Relaxed structures: Fm-3m CaF2(110) on Fm-3m Mg2Sn(110)

3 cells of CaF2(110) on 2 of Mg2Sn(110), with [1-1-2] along [001]; the film is strained by +1.4% and +1.4% in the plane and −1.2% along its normal. The learned potential PET-MAD placed the film on the substrate, for up to three pairs of terminations. DFT then relaxed up to 6 Å on each side of the interface, with the rest of the substrate held and the rest of the film rigid, and the same atoms of each slab alone.

The strained slab of Fm-3m CaF2(110) alone (30 Ca and 60 F atoms), relaxed in r2SCAN+rVV10:
90
Lattice="0 6.7374 0 -9.5282 0 0 0 0 30.24" pbc="T T F"
F -2.17 0.098 6.596
F -6.839 0.233 6.595
F -5.346 2.344 6.596
F -0.487 2.479 6.595
F -8.522 4.59 6.596
F -3.663 4.725 6.595
Ca -4.505 0.166 6.76
Ca -7.681 2.411 6.76
Ca -1.328 4.657 6.76
Ca -1.329 1.289 8.411
Ca -4.505 3.535 8.411
Ca -7.681 5.78 8.411
F -8.484 1.275 8.514
F -3.701 1.303 8.514
F -6.877 3.549 8.514
F -2.132 3.521 8.514
F -5.308 5.767 8.514
F -0.525 5.794 8.514
F -6.882 0.173 10.376
Ca -4.505 0.166 10.411
F -2.128 0.16 10.376
Ca -7.681 2.412 10.411
F -5.304 2.405 10.376
F -0.53 2.419 10.376
F -8.48 4.651 10.376
F -3.706 4.665 10.376
Ca -1.329 4.658 10.411
F -8.481 1.282 12.276
F -3.706 1.298 12.276
Ca -1.33 1.289 12.276
F -6.882 3.543 12.276
Ca -4.506 3.535 12.276
F -2.129 3.528 12.276
Ca -7.682 5.781 12.276
F -5.305 5.774 12.276
F -0.53 5.789 12.276
F -6.882 0.175 14.172
Ca -4.506 0.167 14.172
F -2.129 0.16 14.172
Ca -7.682 2.412 14.172
F -5.305 2.405 14.172
F -0.53 2.421 14.172
F -8.481 4.651 14.172
F -3.706 4.666 14.172
Ca -1.33 4.658 14.172
F -8.481 1.282 16.068
F -3.706 1.298 16.068
Ca -1.33 1.289 16.068
F -6.882 3.543 16.068
Ca -4.506 3.535 16.068
F -2.129 3.528 16.068
Ca -7.682 5.781 16.068
F -5.305 5.774 16.068
F -0.53 5.789 16.068
F -6.882 0.175 17.964
Ca -4.506 0.167 17.964
F -2.129 0.16 17.964
Ca -7.682 2.412 17.964
F -5.305 2.405 17.964
F -0.53 2.421 17.964
F -8.481 4.651 17.964
F -3.706 4.666 17.964
Ca -1.33 4.658 17.964
Ca -1.33 1.289 19.831
Ca -4.506 3.535 19.831
Ca -7.682 5.781 19.831
F -8.479 1.284 19.869
F -3.706 1.297 19.869
F -6.882 3.543 19.869
F -2.127 3.53 19.869
F -5.303 5.775 19.869
F -0.529 5.788 19.869
F -2.133 0.149 21.73
F -6.875 0.179 21.728
F -5.309 2.395 21.73
F -0.523 2.425 21.728
F -8.485 4.641 21.73
F -3.699 4.671 21.728
Ca -4.505 0.164 21.838
Ca -7.681 2.41 21.838
Ca -1.329 4.655 21.838
Ca -1.328 1.286 23.478
Ca -4.504 3.532 23.478
Ca -7.68 5.778 23.478
F -8.525 1.215 23.658
F -3.659 1.359 23.666
F -2.173 3.461 23.658
F -6.835 3.605 23.666
F -5.349 5.707 23.658
F -0.483 5.851 23.666
